Relaxed structures: Al0.625Ga0.375Sb/Al0.8125Ga0.1875Sb on Al0.8125Ga0.1875Sb(001)

Each layer is strained to the substrate's lattice, and an alloy is one quasirandom cell.

Bulk Al0.625Ga0.375Sb, strained in its (001) plane (Al0.625Ga0.375Sb), relaxed in r2SCAN+rVV10:
{"group": "Pm", "cell": {"a": 8.703, "b": 8.703, "c": 12.277, "beta": 90.0}, "sites": [["Al", "1a", 0.9993, 0, 0.0617], ["Al", "1b", 0.5007, 0.5, 0.0621], ["Al", "1b", 0.9994, 0.5, 0.0619], ["Al", "1b", 0.9998, 0.5, 0.5631], ["Al", "2c", 0.2505, 0.2495, 0.8117], ["Al", "2c", 0.2505, 0.2495, 0.3131], ["Al", "2c", 0.7495, 0.2495, 0.3132], ["Ga", "1a", 0.5004, 0, 0.5631], ["Ga", "1a", 0.5006, 0, 0.0618], ["Ga", "1a", 0.9995, 0, 0.5631], ["Ga", "1b", 0.5006, 0.5, 0.5632], ["Ga", "2c", 0.7494, 0.2495, 0.8119], ["Sb", "1a", 0.25, 0, 0.6863], ["Sb", "1a", 0.251, 0, 0.1867], ["Sb", "1a", 0.7489, 0, 0.1872], ["Sb", "1a", 0.7498, 0, 0.6875], ["Sb", "1b", 0.2501, 0.5, 0.1875], ["Sb", "1b", 0.2512, 0.5, 0.6872], ["Sb", "1b", 0.7489, 0.5, 0.6884], ["Sb", "1b", 0.75, 0.5, 0.1881], ["Sb", "2c", 0.5002, 0.2499, 0.4391], ["Sb", "2c", 0.5009, 0.2489, 0.9371], ["Sb", "2c", 0.9991, 0.25, 0.9362], ["Sb", "2c", 0.9998, 0.2489, 0.4382]]}

A superlattice of the two layers (36 Al, 12 Ga and 48 Sb atoms), relaxed in r2SCAN:
96
Lattice="8.7031 0 0 0 8.7031 0 0 0 36.893" pbc="T T T"
Ga 4.354 4.354 0.758
Al 8.7 4.353 0.761
Al 4.355 8.702 0.768
Al 8.7 8.702 0.762
Sb 6.529 0 2.309
Sb 2.185 4.354 2.294
Sb 6.517 4.352 2.297
Sb 2.175 8.7 2.305
Al 2.18 2.18 3.841
Al 6.523 2.181 3.842
Al 2.18 6.522 3.845
Al 6.523 6.522 3.843
Sb 4.353 2.176 5.387
Sb 8.701 2.185 5.377
Sb 4.354 6.527 5.389
Sb 8.7 6.517 5.378
Ga 4.356 0 6.914
Al 8.702 0 6.91
Ga 4.355 4.351 6.913
Ga 8.7 4.351 6.912
Sb 2.185 0 8.436
Sb 6.519 0 8.45
Sb 2.176 4.351 8.427
Sb 6.527 4.351 8.441
Al 2.179 2.179 9.966
Ga 6.523 2.179 9.97
Al 2.179 6.523 9.966
Ga 6.523 6.523 9.97
Sb 4.359 2.184 11.505
Sb 8.696 2.175 11.496
Sb 4.359 6.519 11.505
Sb 8.696 6.528 11.496
Al 4.358 0 13.039
Al 8.697 0 13.038
Ga 4.357 4.351 13.034
Al 8.697 4.351 13.032
Sb 2.178 0.001 14.575
Sb 6.526 0 14.585
Sb 2.182 4.351 14.564
Sb 6.52 4.351 14.573
Al 2.18 2.18 16.116
Al 6.523 2.181 16.118
Al 2.18 6.523 16.111
Al 6.523 6.522 16.117
Sb 0.001 6.526 17.65
Sb 4.353 2.182 17.665
Sb 8.702 2.178 17.655
Sb 4.35 6.521 17.661
Al 0 4.355 19.192
Ga 4.353 4.354 19.198
Al 4.352 8.7 19.199
Al 8.702 8.7 19.196
Sb 2.177 0 20.735
Sb 2.182 4.351 20.726
Sb 6.522 4.358 20.731
Sb 6.526 8.697 20.741
Al 2.18 2.18 22.271
Al 6.523 2.18 22.273
Al 2.18 6.523 22.268
Ga 6.523 6.523 22.268
Sb 0 2.177 23.806
Sb 4.351 2.182 23.816
Sb 4.359 6.521 23.808
Sb 8.696 6.526 23.798
Ga 4.355 4.354 25.345
Al 8.7 4.353 25.341
Al 4.355 8.702 25.348
Al 8.7 8.701 25.344
Sb 6.526 0 26.891
Sb 2.182 4.353 26.876
Sb 6.521 4.352 26.88
Sb 2.177 8.701 26.887
Al 2.18 2.18 28.425
Al 6.523 2.18 28.426
Al 2.18 6.523 28.425
Al 6.523 6.523 28.425
Sb 4.353 2.182 29.975
Sb 8.701 2.178 29.964
Sb 0 6.526 29.96
Sb 4.351 6.521 29.971
Ga 4.354 4.354 31.507
Al 8.702 4.355 31.502
Al 4.353 8.7 31.509
Al 8.701 8.7 31.506
Sb 2.177 0 33.045
Sb 2.182 4.351 33.035
Sb 6.521 4.358 33.042
Sb 6.526 8.697 33.052
Al 2.18 2.18 34.58
Al 6.523 2.18 34.583
Al 2.179 6.523 34.578
Ga 6.523 6.523 34.581
Sb 0 2.178 36.117
Sb 4.351 2.181 36.127
Sb 4.358 6.522 36.12
Sb 8.697 6.525 36.11
